Relaxed structures from a DFT study of interstitial H near the interface of Al2O3 on GaN(0001)

They can include metastable forms and reference structures, such as a clean host or a free molecule. Learned potentials proposed many of the starting structures, and made any amorphous part.

A periodic cell (Al52Ga75H5N75O79, charge +1), relaxed in HSE06:
286
Lattice="11.4785 0 0 -0.4415 11.47 0 -0.3313 -0.3754 23.6772" pbc="T T T"
N 7.918 5.472 0.022
N 0.81 10.089 0.034
N 2.554 4 0.062
N 10.997 4.77 0.106
N 6.992 8.543 0.144
N 6.563 0.167 0.236
N 0.361 1.681 0.196
N 8.771 2.439 0.153
N 4.78 6.267 0.17
N 1.715 7.062 0.248
N 3.926 9.37 0.179
N 10.081 7.822 0.272
N 9.177 10.878 0.283
Ga 5.184 1.479 0.681
Ga 2.179 2.196 0.709
Ga 7.383 3.732 0.695
Ga 2.565 10.63 0.741
Ga 10.513 3.003 0.785
Ga 4.334 4.474 0.754
Ga 1.261 5.243 0.802
Ga 9.623 5.995 0.797
Ga 6.594 6.737 0.764
Ga 3.51 7.577 0.819
Ga 0.371 8.354 0.833
Ga 5.693 9.818 0.826
Ga 10.987 11.334 0.806
Ga 8.32 0.709 0.877
Ga 8.715 9.065 0.882
N 5.206 1.442 2.663
N 2.133 2.204 2.672
N 10.526 2.973 2.727
N 7.417 3.728 2.678
N 4.327 4.49 2.71
N 1.252 5.263 2.738
N 9.64 6.011 2.743
N 6.558 6.781 2.72
N 2.561 10.625 2.701
N 10.973 11.374 2.742
N 8.309 0.685 2.791
N 3.461 7.564 2.752
N 0.377 8.331 2.764
N 8.748 9.085 2.801
N 5.67 9.851 2.758
Ga 3.452 0.937 3.346
Ga 5.658 3.215 3.337
Ga 6.525 0.181 3.374
Ga 0.376 1.696 3.366
Ga 8.749 2.482 3.376
Ga 2.57 3.977 3.365
Ga 10.968 4.75 3.392
Ga 7.867 5.499 3.362
Ga 4.787 6.274 3.355
Ga 1.697 7.045 3.394
Ga 10.083 7.8 3.391
Ga 6.979 8.564 3.402
Ga 3.889 9.358 3.372
Ga 0.817 10.112 3.404
Ga 9.202 10.876 3.406
N 6.531 0.182 5.319
N 3.439 0.937 5.302
N 0.364 1.692 5.319
N 8.757 2.47 5.327
N 5.657 3.224 5.293
N 2.555 3.984 5.319
N 10.96 4.749 5.34
N 7.867 5.517 5.309
N 4.775 6.29 5.307
N 1.681 7.042 5.34
N 10.08 7.807 5.337
N 6.982 8.587 5.343
N 3.881 9.358 5.321
N 0.801 10.107 5.344
N 9.202 10.879 5.349
Ga 7.421 3.738 5.95
Ga 4.329 4.501 5.926
Ga 6.545 6.795 5.948
Ga -0.071 -0.084 5.996
Ga 8.303 0.681 5.961
Ga 5.2 1.448 5.952
Ga 2.12 2.202 5.977
Ga 10.525 2.963 5.98
Ga 1.242 5.261 5.989
Ga 9.628 6.024 5.965
Ga 3.449 7.568 5.951
Ga 0.361 8.322 5.987
Ga 8.761 9.09 5.973
Ga 5.649 9.869 5.958
Ga 2.56 10.63 5.976
N 8.302 0.673 7.912
N 5.183 1.454 7.898
N 2.106 2.203 7.937
N 10.529 2.954 7.94
N 7.421 3.743 7.896
N 4.32 4.515 7.869
N 9.618 6.024 7.913
N 6.549 6.815 7.891
N 3.437 7.578 7.901
N 0.358 8.318 7.94
N 8.775 9.093 7.921
N 5.64 9.883 7.905
N 2.543 10.634 7.925
N -0.063 -0.091 7.951
N 1.227 5.263 7.96
Ga 8.744 2.458 8.533
Ga 5.642 3.24 8.501
Ga 2.579 3.98 8.544
Ga 7.852 5.53 8.549
Ga 4.776 6.302 8.487
Ga 6.987 8.618 8.507
Ga 3.871 9.369 8.54
Ga 6.521 0.205 8.55
Ga 3.43 0.936 8.587
Ga 0.36 1.674 8.63
Ga 10.914 4.751 8.573
Ga 1.686 7.059 8.57
Ga 10.076 7.792 8.577
Ga 0.802 10.089 8.614
Ga 9.203 10.884 8.571
N 5.632 3.267 10.427
N 4.783 6.324 10.412
N 6.994 8.671 10.439
N 6.495 0.253 10.5
N 3.4 0.938 10.546
N 8.74 2.466 10.47
N 2.599 3.982 10.509
N 10.878 4.752 10.549
N 7.817 5.54 10.509
N 10.075 7.762 10.533
N 3.854 9.386 10.486
N 9.222 10.895 10.52
N 0.35 1.648 10.632
N 1.699 7.037 10.556
N 0.809 10.031 10.584
Ga 7.391 3.729 11.044
Ga 1.224 5.225 10.996
Ga 5.639 9.926 11.049
Ga 10.472 2.938 11.132
Ga 4.374 4.562 11.073
Ga 6.516 6.875 11.053
Ga 3.491 7.593 11.076
Ga 8.778 9.117 11.076
Ga 8.287 0.683 11.159
Ga 5.157 1.53 11.157
Ga 2.125 2.226 11.219
Ga 0.343 8.248 11.24
Ga 2.543 10.63 11.216
Ga 9.535 6.029 11.255
Ga -0.509 11.283 11.288
H 8.339 0.668 12.702
O 1.088 5.048 12.833
O 6.578 7.387 12.82
O 4.819 1.933 12.927
O 7.302 3.396 12.872
O 4.715 4.768 12.938
O 3.868 7.51 12.883
O 9.071 8.975 12.911
O 5.344 9.984 12.871
O 1.818 2.48 13.071
O 10.373 3.019 13.075
O 9.023 6.149 13.12
O -0.255 10.734 13.096
O 2.559 10.883 13.123
O 0.223 7.884 13.162
Al 8.133 7.685 13.64
Al 5.576 3.31 13.735
Al 0.476 3.616 13.777
Al 5.291 8.365 13.791
Al 8.703 2.91 13.872
Al 3.995 6.082 13.919
Al 0.82 6.401 13.921
Al 4.184 10.862 13.918
Al 10.561 9.221 14.047
Al 1.11 11.18 14.308
Al 2.772 2.439 14.581
O 8.617 1.347 14.766
O -0.318 5.265 14.805
O 2.396 6.227 14.772
O 6.957 8.614 14.842
Al 9.312 5.747 14.888
O 5.45 0.483 15.018
O 4.088 3.568 15.044
O 5.071 6.86 15.048
O 4.244 9.405 14.965
O 9.641 7.629 15.094
O 0.358 0.82 15.163
O 6.625 2.987 15.216
O 8.964 4.021 15.181
O 0.694 9.685 15.248
O 9.417 10.238 15.207
O 2.932 0.816 15.323
Al 10.094 0.488 15.351
O 1.281 3.188 15.389
Al 6.96 1.181 15.565
O 7.511 5.946 15.639
Al 7.937 9.633 15.929
Al 6.484 7.32 16.106
Al 7.435 4.237 16.268
Al 4.432 0.864 16.515
Al 2.385 6.496 16.525
O 7.203 11.086 16.526
Al 0.553 1.959 16.622
Al -0.203 5.03 16.592
Al 4.041 9.151 16.651
Al 4.323 3.957 16.763
O 10.285 1.328 16.887
O 9.708 5.828 16.95
O 2.527 8.236 16.859
Al 0.964 9.19 16.902
O 0.742 6.387 16.983
Al 9.617 7.614 16.987
O 7.965 8.272 17.074
O 6.104 1.446 17.19
O 5.308 8.055 17.337
O 3.775 2.378 17.392
O 5.917 4.521 17.378
O 3.261 5.262 17.421
O 10.771 8.893 17.442
O 3.949 10.752 17.446
O -0.172 3.494 17.46
O 8.467 3.829 17.76
Al 9.496 2.459 17.919
Al 7.091 0.353 18.039
O 1.212 1.564 18.32
O 1.53 9.939 18.488
O 8.451 1.184 18.723
Al 9.109 5.364 18.683
O 9.722 7.203 19.007
Al 3.484 2.391 19.147
Al 5.066 7.685 19.053
Al 10.261 9.26 19.13
Al 0.454 3.365 19.247
Al 5.957 4.66 19.198
O 5.876 10.796 19.239
Al 1.474 0.042 19.265
O 2.236 3.722 19.33
O 8.64 10.087 19.318
Al 4.046 10.658 19.332
O -0.686 11.018 19.345
O 10.782 4.913 19.404
Al 2.96 5.376 19.368
O 4.691 6.011 19.432
O 3.733 8.819 19.402
O 1.712 6.674 19.474
Al 9.723 0.361 19.634
O 3.35 0.623 19.557
O 10.407 2.297 19.565
Al 1.936 8.48 19.644
O 4.957 3.271 19.729
O 7.603 5.182 19.728
Al -0.152 6.633 19.78
O 6.493 8.085 19.931
Al 7.069 9.683 19.866
O 0.124 8.494 20.068
H 9.877 2.812 20.212
O 1.56 -0.245 21.153
O 0.579 3.546 21.252
O 3.078 5.142 21.304
O 3.957 10.637 21.293
O 9.295 0.597 21.383
O 6.757 2.063 21.396
O 3.434 2.292 21.473
O 9.058 3.751 21.526
O 10.806 6.281 21.526
O 2.042 8.689 21.461
Al 5.306 2.965 21.616
O 5.853 4.792 21.561
O 7.244 9.748 21.626
Al 3.162 0.46 21.689
Al 7.651 5.116 21.656
O 8.047 6.911 21.718
O 4.837 7.654 21.74
O 10.031 9.25 21.715
Al 0.481 9.606 21.773
Al 2.265 3.648 21.854
Al 10.69 4.492 21.907
Al 6.648 8.053 21.89
Al 8.344 2.075 21.98
Al 4.506 5.904 21.989
Al 3.671 9.017 22.004
Al 9.662 7.501 22.124
Al 8.768 10.449 22.153
H 6.274 -0.233 22.895
H 0.018 1.284 22.854
H 1.382 6.715 22.908
N 3.114 0.522 23.643
N 5.283 2.867 23.656

A periodic cell (Al52Ga75H5N75O79, net moment 1 μB), relaxed in HSE06:
286
Lattice="11.4785 0 0 -0.4415 11.47 0 -0.3313 -0.3754 23.6772" pbc="T T T"
N 7.861 5.5 0.047
N 0.793 10.078 0.045
N 8.743 2.459 0.12
N 2.526 4.003 0.075
N 10.953 4.787 0.137
N 6.54 0.174 0.239
N 0.337 1.686 0.202
N 4.747 6.267 0.174
N 6.962 8.558 0.155
N 3.905 9.364 0.189
N 1.683 7.06 0.261
N 10.042 7.831 0.297
N 9.156 10.89 0.282
Ga 5.161 1.486 0.678
Ga 2.161 2.194 0.704
Ga 7.356 3.741 0.68
Ga 2.545 10.626 0.744
Ga 10.476 3.009 0.78
Ga 4.311 4.469 0.752
Ga 1.227 5.24 0.805
Ga 9.573 6.005 0.811
Ga 6.555 6.753 0.774
Ga 3.48 7.574 0.823
Ga 0.339 8.351 0.842
Ga 5.667 9.83 0.83
Ga 10.967 11.334 0.801
Ga 8.302 0.732 0.854
Ga 8.683 9.086 0.887
N 5.185 1.444 2.668
N 2.113 2.203 2.675
N 10.503 2.974 2.728
N 7.397 3.731 2.68
N 4.306 4.492 2.715
N 1.229 5.263 2.747
N 6.53 6.789 2.734
N 2.541 10.624 2.709
N 10.954 11.375 2.743
N 8.289 0.694 2.781
N 9.612 6.017 2.76
N 3.437 7.565 2.759
N 0.353 8.33 2.775
N 8.723 9.093 2.809
N 5.648 9.857 2.766
Ga 3.433 0.937 3.344
Ga 5.64 3.218 3.334
Ga 6.508 0.187 3.37
Ga 0.355 1.698 3.362
Ga 8.727 2.486 3.374
Ga 2.549 3.977 3.364
Ga 10.943 4.751 3.391
Ga 7.839 5.501 3.364
Ga 4.763 6.275 3.36
Ga 1.673 7.044 3.398
Ga 10.057 7.805 3.395
Ga 6.956 8.57 3.407
Ga 3.869 9.359 3.374
Ga 0.796 10.113 3.404
Ga 9.18 10.885 3.401
N 6.518 0.182 5.319
N 3.424 0.936 5.304
N 0.348 1.692 5.319
N 8.74 2.47 5.33
N 5.643 3.225 5.295
N 2.54 3.983 5.322
N 10.943 4.749 5.344
N 7.848 5.517 5.316
N 4.759 6.29 5.313
N 1.664 7.041 5.345
N 10.062 7.808 5.344
N 6.966 8.588 5.349
N 3.866 9.357 5.325
N 0.784 10.105 5.347
N 9.185 10.881 5.348
Ga 5.186 1.448 5.949
Ga 4.315 4.5 5.928
Ga 11.391 -0.084 5.994
Ga 8.289 0.681 5.963
Ga 2.104 2.2 5.976
Ga 10.509 2.962 5.98
Ga 7.406 3.738 5.953
Ga 1.225 5.26 5.99
Ga 9.611 6.023 5.968
Ga 6.53 6.795 5.952
Ga 3.432 7.567 5.954
Ga 0.345 8.32 5.989
Ga 8.745 9.092 5.976
Ga 5.634 9.87 5.96
Ga 2.545 10.629 5.976
N -0.074 -0.095 7.949
N 8.293 0.67 7.916
N 5.175 1.451 7.896
N 2.096 2.2 7.936
N 10.519 2.952 7.94
N 7.413 3.741 7.902
N 4.312 4.512 7.871
N 9.608 6.021 7.918
N 6.541 6.814 7.896
N 3.426 7.574 7.902
N 0.347 8.313 7.942
N 8.765 9.091 7.925
N 5.632 9.882 7.906
N 2.533 10.629 7.924
N 1.217 5.26 7.961
Ga 8.737 2.454 8.538
Ga 5.634 3.235 8.504
Ga 2.571 3.979 8.543
Ga 4.768 6.3 8.49
Ga 6.977 8.617 8.515
Ga 3.863 9.364 8.539
Ga 6.511 0.203 8.554
Ga 3.422 0.932 8.582
Ga 0.349 1.67 8.629
Ga 10.905 4.748 8.579
Ga 7.843 5.529 8.557
Ga 1.677 7.056 8.576
Ga 10.066 7.788 8.585
Ga 0.791 10.083 8.613
Ga 9.194 10.88 8.577
N 5.63 3.258 10.429
N 4.782 6.322 10.412
N 6.989 8.671 10.446
N 6.487 0.252 10.501
N 3.398 0.929 10.537
N 8.74 2.46 10.474
N 2.599 3.979 10.504
N 7.814 5.536 10.519
N 10.07 7.755 10.538
N 3.853 9.378 10.479
N 9.218 10.888 10.524
N 0.344 1.638 10.625
N 10.875 4.746 10.553
N 1.698 7.031 10.559
N 0.804 10.02 10.577
Ga 7.39 3.722 11.048
Ga 1.223 5.219 11.005
Ga 10.473 2.932 11.141
Ga 4.376 4.559 11.071
Ga 6.513 6.874 11.068
Ga 3.491 7.59 11.082
Ga 8.774 9.112 11.089
Ga 5.631 9.926 11.06
Ga 8.281 0.676 11.166
Ga 5.146 1.525 11.165
Ga 2.122 2.217 11.2
Ga 2.539 10.616 11.207
Ga 9.534 6.024 11.271
Ga 0.34 8.238 11.252
Ga -0.509 11.271 11.293
H 8.322 0.64 12.705
O 1.093 5.035 12.836
O 6.589 7.395 12.831
O 4.793 1.942 12.937
O 7.313 3.374 12.871
O 4.761 4.779 12.92
O 3.888 7.514 12.883
O 9.08 8.966 12.919
O 5.331 10.001 12.875
O 1.838 2.463 13.038
O 10.392 3.01 13.078
O 9.036 6.142 13.134
O -0.242 10.707 13.089
O 2.557 10.84 13.093
O 0.228 7.855 13.162
Al 5.599 3.308 13.742
Al 8.146 7.679 13.66
Al 0.509 3.592 13.785
Al 5.3 8.389 13.803
Al 8.72 2.91 13.883
Al 4.033 6.08 13.913
Al 0.836 6.38 13.941
Al 4.164 10.896 13.939
Al 10.574 9.207 14.066
Al 1.129 11.138 14.306
Al 2.841 2.4 14.52
O 8.652 1.338 14.747
O -0.29 5.24 14.83
O 2.432 6.203 14.755
O 6.971 8.627 14.848
Al 9.339 5.746 14.914
O 5.53 0.475 15.008
O 4.12 3.585 15.001
O 4.257 9.426 14.973
O 5.087 6.871 15.055
O 9.643 7.633 15.104
O 3.043 0.75 15.218
O 0.416 0.789 15.165
O 6.653 2.982 15.22
O 8.968 4.03 15.176
O 0.708 9.628 15.235
O 9.447 10.255 15.21
O 1.356 3.147 15.349
Al 10.145 0.511 15.361
Al 7.021 1.177 15.582
O 7.527 5.951 15.661
Al 7.969 9.644 15.93
Al 6.503 7.332 16.119
Al 7.459 4.229 16.283
Al 4.498 0.844 16.497
Al 2.424 6.496 16.503
O 7.258 11.096 16.543
Al 0.628 1.98 16.624
Al -0.159 5.078 16.634
Al 4.342 3.959 16.727
Al 4.072 9.162 16.661
O 10.329 1.46 16.828
O 2.591 8.22 16.84
O 0.746 6.516 16.883
Al 0.974 9.089 16.887
O 9.729 5.833 16.958
Al 9.616 7.617 17.024
O 7.969 8.285 17.078
O 6.151 1.435 17.197
O 3.821 2.367 17.293
O 5.329 8.059 17.35
O 5.919 4.52 17.367
O 3.226 5.216 17.411
O 10.764 8.908 17.441
O 0.006 3.566 17.506
O 3.977 10.757 17.461
O 8.503 3.827 17.766
Al 9.553 2.463 18.016
Al 7.148 0.36 18.064
O 1.513 1.381 18.089
O 1.546 9.85 18.474
O 8.497 1.181 18.743
Al 9.058 5.363 18.693
Al 3.304 2.325 18.98
O 9.693 7.226 18.999
Al 5.069 7.684 19.064
Al 10.277 9.316 19.122
Al 1.535 -0.015 19.197
Al 5.89 4.642 19.193
O 5.908 10.797 19.246
O -0.629 11.034 19.328
Al 0.306 3.482 19.383
O 2.136 3.678 19.357
O 10.703 4.971 19.435
Al 2.928 5.324 19.375
O 4.648 6.017 19.415
O 3.741 8.816 19.424
O 8.687 10.127 19.374
Al 4.09 10.652 19.358
O 10.543 2.219 19.497
O 1.666 6.644 19.454
O 3.39 0.604 19.606
Al 9.857 0.512 19.681
O 4.81 3.28 19.676
O 7.533 5.204 19.707
Al 1.938 8.446 19.653
Al -0.206 6.669 19.815
O 6.489 8.107 19.944
Al 7.113 9.694 19.872
O 0.109 8.502 20.089
H 1.011 1.521 20.801
O 1.177 11.115 21.146
O 0.534 3.688 21.312
O 3.052 5.137 21.3
O 3.98 10.615 21.323
O 9.319 0.637 21.415
O 6.738 2.105 21.354
O 5.804 4.779 21.541
O 2.04 8.615 21.478
O 3.427 2.288 21.561
Al 5.245 2.951 21.563
O 8.962 3.866 21.594
O 10.765 6.326 21.556
O 7.242 9.761 21.641
Al 3.176 0.454 21.678
Al 7.598 5.132 21.654
O 8.009 6.922 21.731
O 4.829 7.642 21.749
O 10.025 9.257 21.751
Al 0.474 9.549 21.779
Al 8.348 2.142 21.912
Al 2.239 3.643 21.857
Al 10.597 4.538 21.936
Al 6.626 8.074 21.894
Al 4.477 5.898 21.99
Al 3.66 8.999 22.011
Al 9.614 7.527 22.15
Al 8.766 10.479 22.14
H 6.245 -0.234 22.898
H -0.021 1.293 22.861
H 1.351 6.714 22.92
N 3.094 0.511 23.653
N 5.263 2.868 23.662

A periodic cell (Al52Ga75H5N75O79, charge -1), relaxed in HSE06:
286
Lattice="11.4785 0 0 -0.4415 11.47 0 -0.3313 -0.3754 23.6772" pbc="T T T"
N 5.622 3.257 0
N 2.561 4.006 0.036
N 0.813 10.082 0.031
N 8.775 2.467 0.148
N 10.987 4.787 0.129
N 7.901 5.508 0.069
N 6.566 0.184 0.241
N 0.363 1.691 0.196
N 4.779 6.279 0.2
N 1.714 7.067 0.246
N 6.992 8.556 0.164
N 3.926 9.379 0.154
N 10.081 7.828 0.28
N 9.181 10.886 0.276
Ga 5.19 1.493 0.679
Ga 2.183 2.211 0.688
Ga 7.391 3.752 0.692
Ga 4.327 4.482 0.746
Ga 2.568 10.637 0.713
Ga 10.512 3.015 0.78
Ga 1.265 5.244 0.777
Ga 9.615 6.008 0.807
Ga 6.588 6.757 0.783
Ga 3.507 7.596 0.807
Ga 0.372 8.36 0.825
Ga 5.686 9.833 0.807
Ga 10.993 11.336 0.782
Ga 8.331 0.73 0.851
Ga 8.717 9.08 0.875
N 5.208 1.454 2.67
N 2.133 2.215 2.667
N 10.527 2.981 2.731
N 7.418 3.739 2.69
N 4.324 4.499 2.714
N 1.254 5.27 2.73
N 6.554 6.795 2.744
N 2.562 10.633 2.693
N 10.975 11.381 2.733
N 8.311 0.697 2.781
N 9.639 6.022 2.76
N 3.458 7.577 2.751
N 0.376 8.336 2.764
N 8.747 9.095 2.803
N 5.667 9.863 2.754
Ga 3.451 0.945 3.331
Ga 5.658 3.227 3.333
Ga 6.528 0.191 3.361
Ga 0.377 1.702 3.353
Ga 8.749 2.491 3.37
Ga 2.568 3.985 3.357
Ga 10.97 4.759 3.384
Ga 7.865 5.51 3.365
Ga 4.781 6.285 3.351
Ga 1.696 7.051 3.384
Ga 10.082 7.81 3.387
Ga 6.976 8.579 3.399
Ga 3.888 9.369 3.362
Ga 0.819 10.119 3.388
Ga 9.203 10.888 3.392
N 6.53 0.188 5.314
N 3.437 0.944 5.295
N 0.362 1.699 5.314
N 8.753 2.477 5.328
N 5.655 3.234 5.295
N 2.552 3.992 5.317
N 10.96 4.757 5.34
N 7.865 5.526 5.318
N 4.772 6.299 5.309
N 1.68 7.048 5.335
N 10.079 7.813 5.338
N 6.98 8.595 5.345
N 3.881 9.363 5.318
N 0.801 10.111 5.337
N 9.199 10.885 5.342
Ga 5.198 1.456 5.942
Ga 4.325 4.51 5.923
Ga -0.073 -0.08 5.982
Ga 8.301 0.686 5.956
Ga 2.117 2.209 5.969
Ga 10.523 2.97 5.974
Ga 7.418 3.746 5.95
Ga 1.239 5.269 5.988
Ga 9.628 6.031 5.967
Ga 6.542 6.803 5.95
Ga 3.445 7.575 5.95
Ga 0.36 8.325 5.981
Ga 8.76 9.094 5.97
Ga 5.647 9.876 5.955
Ga 2.56 10.636 5.965
N -0.066 -0.091 7.936
N 8.296 0.674 7.909
N 5.18 1.462 7.889
N 2.101 2.212 7.93
N 10.523 2.961 7.935
N 7.416 3.751 7.899
N 4.314 4.524 7.866
N 9.618 6.029 7.917
N 6.545 6.82 7.897
N 3.433 7.58 7.902
N 0.356 8.316 7.933
N 8.773 9.089 7.919
N 5.639 9.888 7.904
N 2.545 10.636 7.913
N 1.222 5.271 7.958
Ga 8.738 2.46 8.529
Ga 5.632 3.249 8.5
Ga 2.573 3.992 8.545
Ga 4.772 6.306 8.497
Ga 6.985 8.624 8.516
Ga 3.871 9.37 8.541
Ga 6.511 0.21 8.553
Ga 3.426 0.941 8.574
Ga 0.351 1.675 8.617
Ga 10.913 4.756 8.583
Ga 7.854 5.538 8.557
Ga 1.683 7.064 8.585
Ga 10.079 7.793 8.593
Ga 0.802 10.086 8.598
Ga 9.2 10.879 8.561
N 5.615 3.279 10.421
N 4.782 6.326 10.421
N 6.992 8.677 10.446
N 6.473 0.259 10.502
N 3.392 0.94 10.524
N 8.726 2.465 10.463
N 2.591 3.996 10.502
N 7.825 5.546 10.518
N 10.083 7.758 10.549
N 3.856 9.382 10.482
N 9.215 10.88 10.5
N 0.333 1.641 10.608
N 10.878 4.751 10.554
N 1.699 7.042 10.567
N 0.814 10.021 10.551
Ga 7.377 3.734 11.034
Ga 1.219 5.233 11.03
Ga 8.28 0.673 11.142
Ga 10.46 2.936 11.133
Ga 4.36 4.57 11.101
Ga 6.517 6.878 11.064
Ga 3.491 7.594 11.102
Ga 8.779 9.109 11.102
Ga 5.632 9.928 11.069
Ga 5.134 1.546 11.165
Ga 2.111 2.23 11.184
Ga 2.538 10.627 11.194
Ga 9.542 6.026 11.295
Ga 0.347 8.254 11.284
Ga -0.513 11.265 11.256
H 8.337 0.593 12.672
O 6.601 7.376 12.826
O 4.737 2.017 12.907
O 7.254 3.419 12.852
O 1.077 5.064 12.86
O 3.874 7.514 12.902
O 9.084 8.938 12.923
O 5.335 9.97 12.888
O 1.799 2.496 13.002
O 10.327 3.044 13.049
O 4.672 4.799 12.966
O -0.237 10.638 13.013
O 2.546 10.857 13.081
O 9.062 6.13 13.167
O 0.256 7.871 13.197
Al 8.154 7.652 13.669
Al 5.54 3.345 13.757
Al 0.446 3.605 13.782
Al 5.32 8.349 13.823
Al 8.645 2.938 13.86
Al 4.133 10.803 13.943
Al 3.972 6.112 13.982
Al 0.814 6.384 14.005
Al 10.582 9.203 14.094
Al 1.058 11.223 14.233
Al 2.789 2.437 14.49
O 8.491 1.326 14.638
O 2.391 6.253 14.849
O 6.996 8.603 14.847
O 0.201 0.909 14.855
O -0.287 5.188 14.865
O 5.373 0.49 14.987
Al 9.367 5.733 14.984
O 4.236 9.365 14.981
O 4.08 3.544 15.066
O 5.117 6.864 15.055
O 9.745 7.634 15.129
Al 9.988 0.54 15.217
O 2.89 0.814 15.217
O 6.611 2.99 15.198
O 8.944 4.007 15.174
O 9.398 10.272 15.168
O 1.301 3.136 15.32
O 0.654 9.824 15.293
Al 6.892 1.167 15.535
O 7.534 5.942 15.66
Al 7.969 9.629 15.953
Al 6.536 7.331 16.139
Al 7.431 4.219 16.271
Al 0.517 1.823 16.446
Al 4.345 0.849 16.52
O 7.155 11.073 16.478
Al 2.337 6.533 16.634
O 10.178 1.473 16.692
Al -0.133 4.908 16.692
Al 4.025 9.098 16.676
Al 4.262 3.917 16.799
O 9.74 5.78 16.934
Al 9.744 7.628 17.049
O 0.694 6.342 17.052
O 2.663 8.146 17.099
O 8.042 8.252 17.06
Al 0.665 10.087 17.055
O 6.042 1.428 17.16
O 1.165 0.423 17.411
O 5.891 4.484 17.359
O 5.4 8.094 17.356
O 3.911 10.733 17.423
O 3.682 2.348 17.455
O 0.133 3.353 17.531
O 3.215 5.211 17.457
O 10.697 9.104 17.503
O 8.477 3.797 17.75
Al 7.036 0.322 18.005
Al 9.453 2.38 17.991
O 8.41 1.092 18.694
Al 9.111 5.323 18.666
O 1.589 9.954 18.657
O 9.752 7.187 18.952
Al 5.093 7.695 19.053
Al 5.96 4.677 19.165
Al 10.231 9.304 19.226
O 5.824 10.787 19.22
Al 1.452 0.118 19.294
Al 3.508 2.406 19.261
Al 3.982 10.634 19.313
Al 0.35 3.29 19.422
O 10.767 4.894 19.378
Al 2.96 5.366 19.375
O 4.705 6.016 19.416
O 8.627 10.116 19.422
O 10.383 2.202 19.487
O 2.244 3.714 19.469
O 1.705 6.632 19.501
O 3.78 8.802 19.498
O -0.684 11.014 19.515
O 3.377 0.638 19.566
H 1.236 1.734 19.611
Al 1.944 8.439 19.564
Al 9.772 0.486 19.704
O 4.998 3.291 19.744
O 7.589 5.209 19.704
Al -0.145 6.613 19.755
Al 7.038 9.735 19.902
O 6.504 8.113 19.961
O 0.109 8.458 20.078
O 1.603 -0.275 21.238
O 0.532 3.587 21.327
O 3.098 5.172 21.335
O 3.966 10.646 21.314
O 9.286 0.628 21.444
O 6.772 2.075 21.42
O 2.042 8.627 21.443
O 3.478 2.302 21.478
O 10.778 6.277 21.513
Al 5.33 2.983 21.629
O 8.978 3.862 21.613
O 5.86 4.808 21.604
Al 3.174 0.458 21.686
Al 7.642 5.147 21.661
O 8.041 6.93 21.735
O 10.018 9.24 21.723
Al 0.512 9.581 21.733
O 7.202 9.783 21.671
Al 2.261 3.662 21.783
O 4.859 7.647 21.775
Al 8.383 2.142 21.941
Al 10.628 4.507 21.916
Al 6.647 8.073 21.895
Al 3.665 9.005 21.944
Al 4.518 5.915 22.017
Al 9.664 7.506 22.124
Al 8.762 10.46 22.13
H 6.271 -0.217 22.899
H 0.017 1.296 22.854
H 1.39 6.732 22.905
N 3.127 0.54 23.659
